Relaxed structures: TaC on ZnS(001)

The contact is strained to fit the semiconductor's face, in one or more orientations, and the learned potential PET-MAD chose the terminations. DFT then relaxed each cell, with the semiconductor's middle held.

A periodic cell with two interfaces (C25S29Ta30Zn24), relaxed in r2SCAN:
108
Lattice="3.8099 3.8099 0 -7.6198 3.8099 0 -0.0188 1.0775 38.4031" pbc="T T T"
S 0 1.905 0.673
S -3.81 5.715 0.673
S 0 5.715 0.673
Zn -1.905 1.905 2.021
Zn -5.715 5.715 2.021
Zn -1.905 5.715 2.021
S -5.715 3.81 3.368
S -1.905 3.81 3.368
S 1.905 3.81 3.368
Zn -3.81 3.81 4.715
Zn 0 3.81 4.715
Zn -3.81 7.62 4.715
S -3.864 5.732 6.046
S 0.039 5.693 6.04
S -0.033 1.903 6.088
Zn -1.911 5.595 7.299
Zn -5.764 5.758 7.434
Zn -1.926 1.949 7.502
S -5.615 3.751 8.588
S -1.827 3.844 8.743
S 1.91 3.799 8.965
Zn -3.626 7.369 9.882
Zn -3.725 3.769 9.954
Zn 1.237 3.848 11.222
S -3.801 5.576 11.621
S -0.633 6.192 11.733
S -1.395 3.11 11.806
S -6.862 4.776 11.784
Ta -3.189 3.706 13.424
Ta -2.44 6.766 13.402
Ta -0.939 1.407 13.508
Ta -0.176 4.462 13.504
Ta -5.501 6.007 13.473
C -1.451 3.191 14.742
C 1.595 3.946 14.716
C -6.771 4.721 14.705
C -3.729 5.482 14.667
C -0.683 6.251 14.69
Ta -2.742 1.916 15.99
Ta 0.324 2.673 16.002
Ta -5.025 4.212 15.974
Ta -1.974 4.97 15.996
Ta -4.249 7.245 15.979
C -0.954 1.397 17.268
C -3.243 3.685 17.264
C -0.197 4.455 17.264
C -5.518 5.974 17.264
C -2.478 6.739 17.253
Ta -1.451 3.174 18.612
Ta 1.577 3.935 18.584
Ta -6.789 4.681 18.607
Ta -3.751 5.458 18.587
Ta -0.717 6.22 18.588
C 0.303 2.654 19.852
C -5.032 4.18 19.86
C -1.981 4.948 19.853
C 1.06 5.7 19.854
C -4.267 7.225 19.858
Ta -0.963 1.372 21.106
Ta -3.264 3.672 21.078
Ta -0.229 4.424 21.108
Ta -5.563 5.964 21.095
Ta -2.49 6.694 21.119
C -1.48 3.149 22.412
C 1.562 3.908 22.416
C -6.826 4.675 22.419
C -3.775 5.445 22.422
C -0.727 6.198 22.418
Ta -5.047 4.164 23.701
Ta 1.04 5.696 23.677
Ta 0.331 2.617 23.761
Ta -2.001 4.902 23.774
Ta -4.297 7.263 23.782
C -1.011 1.38 25.006
C -3.288 3.641 24.983
C -0.208 4.392 24.996
C -5.541 5.929 25.026
C -2.527 6.713 25
Ta -1.524 3.094 26.145
Ta -0.726 6.212 26.118
Ta 1.496 3.935 26.176
Ta -6.816 4.668 26.242
Ta -3.808 5.414 26.153
S -4.988 4.071 27.838
S 0.91 5.682 27.869
S 0.215 2.648 28.024
S -4.028 6.987 28.152
Zn -1.693 2.956 29.534
Zn 1.874 2.988 29.692
Zn -2.206 6.839 29.663
S -1.909 4.866 30.861
S 1.914 4.905 31.014
S -5.759 4.905 31.064
Zn -3.802 4.874 32.329
Zn -0.023 4.897 32.323
Zn -0.03 1.079 32.393
S -3.829 2.982 33.689
S -0.019 2.982 33.689
S -3.829 6.792 33.689
Zn -1.924 2.982 35.036
Zn 1.886 2.982 35.036
Zn -1.924 6.792 35.036
S -5.734 4.887 36.383
S -1.924 4.887 36.383
S 1.886 4.887 36.383
Zn -0.019 1.077 37.73
Zn -3.829 4.887 37.73
Zn -0.019 4.887 37.73
